Relaxed surfaces of GdHg7S8Zn7LiSe8 (Cm)

Miller indices refer to the conventional cell with roughly a = 13.8 Å, b = 8.2 Å, c = 14.2 Å, beta = 109.8°. A slab's termination, or an adsorbate's site, needn't be the most stable one. Unless it was free, the lattice is the bulk crystal's, which may come from another functional.

A (010) slab (3 Gd, 21 Hg, 3 Li, 24 S, 24 Se and 21 Zn atoms, net moment 21 μB), relaxed in r2SCAN+rVV10 with the first 32 atoms held:
96
Lattice="13.712 0 0 4.8956 13.3759 0 0 0 26.0588" pbc="T T F"
Hg 3.864 0.011 11.8
S 1.386 0.966 12.02
Zn 1.338 3.287 12.169
Zn 8.194 3.287 12.24
Se 12.737 4.047 12.154
Hg 5.916 6.731 12.244
Hg 12.772 6.731 12.165
S 3.555 7.675 12.19
S 10.411 7.675 12.218
Zn 10.331 9.985 12.203
Zn 17.187 9.985 12.206
Se 8.024 10.895 12.246
Se 14.88 10.895 12.163
Se 5.881 4.047 12.255
S 8.242 0.966 12.389
Hg 10.72 0.011 12.609
S 4.381 0.925 14.259
S 12.32 0.892 14.259
Zn 4.677 3.244 14.259
Zn 11.819 3.192 14.259
Se 9.461 3.909 14.259
Se 2.381 4.09 14.259
Hg 9.463 6.498 14.259
Hg 16.158 6.74 14.259
S 7.14 7.477 14.259
S 13.821 7.742 14.259
Li 6.912 9.723 14.259
Zn 13.846 10.065 14.259
Se 4.597 10.717 14.259
Se 11.484 10.748 14.259
Gd 6.287 12.927 14.259
Hg 11.65 13.35 14.259
S 10.362 7.5 7.743
Se 15.033 10.77 7.698
S 1.24 1.025 7.84
S 3.564 7.651 7.78
S 8.235 1.035 7.955
Se 12.646 3.937 7.96
Se 5.839 4.069 7.957
Se 8.031 10.605 7.969
Hg 8.139 13.088 8.434
Hg 12.505 6.431 8.539
Hg 5.654 6.552 8.534
Zn 10.105 9.582 8.52
Zn 17.018 9.768 8.487
Zn 7.92 3.146 8.617
Zn 14.769 3.123 8.653
Hg 15.361 13.017 8.659
Hg 0.139 0.04 9.873
S 4.966 1.026 9.866
Hg 2.546 6.825 9.94
Li 13.935 9.989 9.899
Hg 9.459 6.848 9.993
Zn 11.605 3.341 10.062
Zn 4.88 3.401 10.092
S 13.902 7.675 10.123
Zn 7.017 10.048 10.129
Se 11.485 10.628 10.141
Gd 12.266 13.277 10.113
Se 2.542 4.138 10.207
S 7.06 7.735 10.203
Se 4.686 10.799 10.182
S 11.538 1.042 10.315
Se 9.315 4.18 10.256
S 8.293 1.023 15.943
Hg 15.647 13.292 15.922
Se 5.936 4.227 16.096
Zn 8.179 3.334 16.265
Se 12.74 4.131 16.338
S 10.455 7.751 16.318
Zn 17.21 9.927 16.327
Se 14.937 10.821 16.318
Se 8.125 10.997 16.272
Zn 1.328 3.259 16.39
Hg 5.909 6.988 16.381
S 3.471 7.607 16.418
Zn 10.49 10.08 16.422
Hg 12.952 7.085 16.536
S 1.439 0.918 16.59
Hg 8.931 13.277 17.182
Zn 11.172 3.005 17.738
Zn 4.698 3.18 17.797
Zn 6.701 9.834 17.847
Hg 18.242 13.109 17.809
Hg 8.977 6.508 17.882
Hg 15.771 6.274 18.156
Li 13.7 9.699 18.243
Gd 7.991 0.077 18.292
Se 11.62 11.064 18.328
S 11.034 0.834 18.439
Se 9.097 3.978 18.427
Se 2.532 3.798 18.475
Se 4.542 10.647 18.456
S 5.493 1.203 18.604
S 6.921 7.726 18.602
S 13.749 7.436 18.812

A (11-3) slab (3 Gd, 21 Hg, 3 Li, 24 S, 24 Se and 21 Zn atoms, net moment 21 μB), relaxed in r2SCAN+rVV10 with the first 32 atoms held:
96
Lattice="7.9933 0 0 0.8893 22.9362 0 0 0 26.2727" pbc="T T F"
S 7.257 12.555 11.801
S 2.012 1.52 11.995
S 2.798 12.998 12.028
Hg 4.065 0.021 12.081
S 6.15 1.35 12.116
Zn 8.135 5.784 12.114
Gd 1.651 10.611 12.056
Zn 4.757 17.082 12.103
Zn 4.063 5.773 12.205
Se 2.106 7.297 12.179
Hg 5.036 11.56 12.171
Zn 0.702 17.119 12.182
Se 2.765 18.481 12.171
Se 6.726 18.571 12.183
Hg 1.039 22.744 12.215
Se 6.109 7.169 12.268
Hg 6.733 13.859 13.822
S 4.721 15.604 13.899
S 8.113 4.44 14.009
Hg 6.137 2.829 14.097
Hg 2.124 2.88 14.122
S 4.14 4.403 14.065
Se 4.176 10.103 14.193
Hg 2.483 14.345 14.215
S 8.442 15.89 14.155
Zn 3.06 19.832 14.194
Zn 6.906 19.994 14.194
Zn 6.177 8.639 14.262
Se 1.037 21.236 14.318
Se 4.929 21.415 14.277
Se 8.195 10.028 14.357
Li 2.187 8.481 14.471
S 3.126 6.559 7.633
S 6.495 7.136 7.749
S 2.87 18.671 7.707
S 6.812 18.716 7.687
Se 1.877 1.74 7.99
Se 5.852 1.827 7.999
Hg 0.756 6.32 7.965
Se 6.538 12.82 7.959
Se 2.531 12.937 7.99
Gd 5.304 4.794 8.251
Hg 0.84 17.499 8.433
Hg 4.877 17.404 8.458
Zn 3.866 0.595 8.64
Zn 7.868 0.611 8.646
Zn 0.556 11.716 8.579
Zn 4.502 11.766 8.631
Hg 2.834 7.869 9.715
S 0.654 9.75 9.693
Hg 2.804 19.986 9.868
Hg 6.798 19.989 9.88
S 4.801 21.639 9.883
S 8.791 21.642 9.884
Se 7.9 4.476 10.043
Hg 6.444 8.497 10.014
Zn 6.794 14.086 10.02
Zn 2.696 14.224 10.04
Zn 1.808 2.918 10.132
S 4.308 10.026 10.084
Se 4.79 15.523 10.199
Se 0.713 15.634 10.222
Li 6.064 2.757 10.407
Se 3.945 4.148 10.466
S 3.411 18.264 15.927
S 6.082 7.217 16.105
S 6.94 18.734 16.145
Se 6.178 1.196 16.223
Se 2.141 1.282 16.205
Se 6.276 13 16.246
Hg 8.099 5.64 16.331
S 2.155 7.147 16.333
Zn 4.333 11.507 16.262
Se 2.285 12.853 16.32
Gd 5.88 16.236 16.286
Zn 1.096 22.726 16.323
Zn 5.012 22.799 16.349
Hg 4.088 5.529 16.404
Zn 8.223 11.503 16.364
Hg 1.163 17.4 16.373
Hg 3.193 20.106 17.499
Hg 6.381 9.065 17.681
Zn 6.162 2.993 17.78
Zn 2.14 3.061 17.8
Hg 2.346 9.124 17.757
Zn 2.332 14.793 17.792
Hg 7.075 20.667 17.893
Se 8.199 15.792 18.229
S 4.353 10.427 18.297
S 1.296 21.532 18.294
S 8.28 10.419 18.403
S 4.933 21.675 18.365
Se 8.125 4.134 18.482
Se 4.376 15.649 18.527
Se 4.174 4.051 18.551
Li 6.262 13.995 18.638

A (201) slab (2 Gd, 14 Hg, 2 Li, 16 S, 16 Se and 14 Zn atoms, net moment 14 μB), relaxed in r2SCAN+rVV10 with the first 25 atoms held:
64
Lattice="8.2191 0 0 -4.1095 17.8049 0 0 0 25.438" pbc="T T F"
S 0 1.279 10.778
S -1.87 10.395 10.802
S 1.87 10.395 10.802
S 4.11 1.363 11.084
Hg -2.094 17.716 11.204
Hg 2.094 17.716 11.204
Hg 0 8.668 11.266
Se 0 13.411 11.829
Se 4.11 13.399 12.117
Li 0 2.816 12.431
Se 2.013 4.431 12.369
Se 6.206 4.431 12.369
Zn -2.02 12.107 12.37
Zn 2.02 12.107 12.37
Zn 4.11 3.125 12.597
S 4.11 8.506 12.841
Hg 2.46 6.788 13.461
Hg 5.759 6.788 13.461
Hg 0 15.357 13.536
S -2.041 16.867 13.601
S 2.041 16.867 13.601
S 0 7.816 13.675
Hg 4.11 15.432 13.817
Se -2.004 11.151 14.61
Se 2.004 11.151 14.61
S 4.11 10.803 7.71
S 0 13.018 7.921
S 2.085 3.864 8.159
S 6.134 3.864 8.159
Hg -1.988 11.778 8.425
Hg 1.988 11.778 8.425
Hg 0 2.825 8.852
Hg 4.11 2.823 9.067
Se -2.085 15.821 9.332
Se 2.085 15.821 9.332
Se 0 6.789 9.513
Se 4.11 6.596 9.682
Zn 0 14.637 9.689
Zn 1.979 5.429 9.861
Zn 6.24 5.429 9.861
Gd 4.11 9.263 10.022
Zn 4.11 14.946 10.204
Gd 0 4.877 14.629
Se 4.11 2.007 14.797
Zn 4.11 9.878 14.8
Se 0 2.147 14.854
Zn 0 9.744 15.067
Zn 1.98 0.725 15.318
Zn 6.239 0.725 15.318
Hg 4.11 4.284 15.85
Hg -2.044 13.371 15.93
Hg 2.044 13.371 15.93
S 2.088 5.78 16.094
S 6.131 5.78 16.094
S 0 14.645 16.171
S 4.11 14.612 16.416
Zn 2.064 7.89 16.919
Zn 6.155 7.89 16.919
Se 4.11 9.108 17.11
Zn 4.11 16.849 17.314
Se 0 9.026 17.388
Li 0 16.552 17.538
Se 2.061 0.041 17.581
Se 6.158 0.041 17.581

A (110) slab (2 Gd, 14 Hg, 2 Li, 16 S, 16 Se and 14 Zn atoms, net moment 14 μB), relaxed in r2SCAN+rVV10 with the first 25 atoms held:
64
Lattice="7.9933 0 0 -3.7943 13.6107 0 0 0 29.2622" pbc="T T F"
S -0.763 13.051 12.002
S 0.345 6.249 12.5
S 4.319 6.315 12.51
S 2.772 13.033 12.499
Zn 2.602 1.654 12.68
Zn 6.448 1.722 12.826
Zn 4.341 8.6 12.927
Zn 0.268 8.514 12.955
Se 0.579 2.134 14.004
Hg -1.287 11.772 14.038
Se 4.471 2.247 14.149
Se 2.314 9.047 14.247
Se -1.688 9.182 14.325
Hg 0.581 4.678 14.482
Hg 4.497 4.89 14.618
Hg 2.457 11.62 14.644
S -3.299 12.439 15.652
S -1.412 5.42 15.837
S 2.444 5.601 15.94
S 0.422 12.328 16.019
Zn 0.531 1.081 16.231
Zn 4.47 1.025 16.298
Li -1.607 7.605 16.367
Zn 2.383 7.862 16.421
Gd -2.143 10.694 17.275
Hg 0.335 6.635 8.543
S 3.946 0.014 8.65
S 2.642 6.432 8.597
S 6.023 6.906 8.827
S 3.785 13.401 8.95
Zn 4.109 1.888 9.735
Li 2.599 8.544 9.679
Zn 0.083 1.782 9.867
Zn -1.741 8.848 10.005
Gd 1.544 12.25 10.326
Se 2.112 2.929 10.599
Hg -2.673 12.615 10.61
Se 6.122 2.959 10.665
Se 0.444 9.561 10.672
Se 4.324 9.922 10.841
Hg 2.352 5.731 10.997
Hg 6.301 5.611 11.105
Se 6.523 1.552 17.533
Se 2.498 1.589 17.61
Se 0.385 8.53 17.74
Se 4.426 8.323 17.755
Hg -1.153 4.195 17.997
Hg 1.363 10.993 18.002
Hg 2.249 4.188 18.091
S 3.522 11.788 18.943
S 4.533 4.955 19.208
S -0.888 11.81 19.379
S 0.5 4.845 19.723
Zn 6.896 0.489 19.813
Zn 0.516 7.119 19.861
Zn 2.515 0.553 19.988
Zn 4.494 7.102 20.007
Hg 3.054 9.929 20.361
Hg 4.698 3 20.497
Hg -1.316 9.858 20.619
Se 4.747 0.657 21.115
Se 0.645 1.12 21.209
Se 2.481 7.748 21.306
Se -1.494 7.56 21.371

A (101) slab (3 Gd, 21 Hg, 3 Li, 24 S, 24 Se and 21 Zn atoms, net moment 21 μB), relaxed in r2SCAN+rVV10 with the first 32 atoms held:
96
Lattice="8.2191 0 0 0 22.9163 0 0 0 26.0096" pbc="T T F"
S 4.11 16.739 11.692
Se 0 21.746 11.809
Hg 2.46 14.926 11.911
Hg 5.759 14.926 11.911
Zn 2.02 20.354 12.043
Zn 6.199 20.354 12.043
S 4.11 4.595 12.059
Se 4.11 21.67 12.086
Hg 2.094 3.166 12.167
Hg 6.125 3.166 12.167
Zn 2.053 8.65 12.233
Zn 6.166 8.65 12.233
Se 0 9.988 12.172
Se 4.11 10.031 12.179
S 0 4.607 12.376
S 0 15.88 12.35
Gd 0 12.65 12.98
Hg 0 0.343 13.91
Zn 4.11 17.676 13.852
Li 4.11 5.72 14.015
Se 2.004 18.92 14.011
Se 6.215 18.92 14.011
S 2.239 13.472 14.132
S 5.98 13.472 14.132
Zn 0 17.474 14.061
Hg 4.11 0.353 14.2
Zn 0 5.984 14.247
Hg 4.11 11.685 14.196
S 2.041 1.799 14.312
S 6.178 1.799 14.312
Se 2.096 7.308 14.318
Se 6.123 7.308 14.318
Se 4.11 4.431 7.706
S 0 10.408 7.672
S 0 22.23 7.673
Se 0 15.638 7.809
Se 4.11 15.699 7.887
Se 0 4.445 7.951
S 4.11 10.501 8.135
S 4.11 21.034 8.303
Zn 2.094 3.401 8.503
Zn 6.126 3.401 8.503
Hg 1.597 20.677 8.544
Hg 6.622 20.677 8.544
Hg 1.947 9.291 8.585
Hg 6.272 9.291 8.585
Zn 2.063 14.616 8.619
Zn 6.156 14.616 8.619
Gd 4.11 18.214 9.241
Zn 0 0.386 9.861
Hg 4.11 5.906 9.87
Li 0 11.292 9.855
Zn 4.11 22.846 9.94
Se 2.152 1.489 9.955
Se 6.067 1.489 9.955
Hg 0 16.854 10.074
Hg 0 5.902 10.164
S 2.075 7.431 10.247
S 6.144 7.431 10.247
Zn 4.11 11.477 10.183
S 1.766 18.851 10.203
S 6.453 18.851 10.203
Se 2.021 12.897 10.282
Se 6.198 12.897 10.282
S 0 11.109 15.542
Se 4.11 16.121 15.777
Se 0 16.029 16.018
S 0 21.823 16.049
Se 0 4.402 16.13
Zn 2.104 14.744 16.115
Zn 6.115 14.744 16.115
Se 4.11 4.513 16.205
Hg 1.588 9.317 16.21
Hg 6.631 9.317 16.21
S 4.11 10.342 16.321
S 4.11 21.854 16.332
Zn 2.121 3.058 16.399
Zn 6.098 3.058 16.399
Hg 2.004 20.496 16.538
Hg 6.215 20.496 16.538
Gd 4.11 7.215 16.754
Zn 0 12.506 17.366
Zn 4.11 12.252 17.549
Hg 0 6.44 17.642
Hg 4.11 17.886 17.658
Li 0 0.512 17.793
Zn 4.11 0.811 17.789
Hg 0 17.929 17.854
Se 2.088 13.411 18.131
Se 6.131 13.411 18.131
S 1.977 7.9 18.233
S 6.242 7.9 18.233
Se 2.047 1.731 18.336
Se 6.172 1.731 18.336
S 2.094 18.97 18.551
S 6.126 18.97 18.551
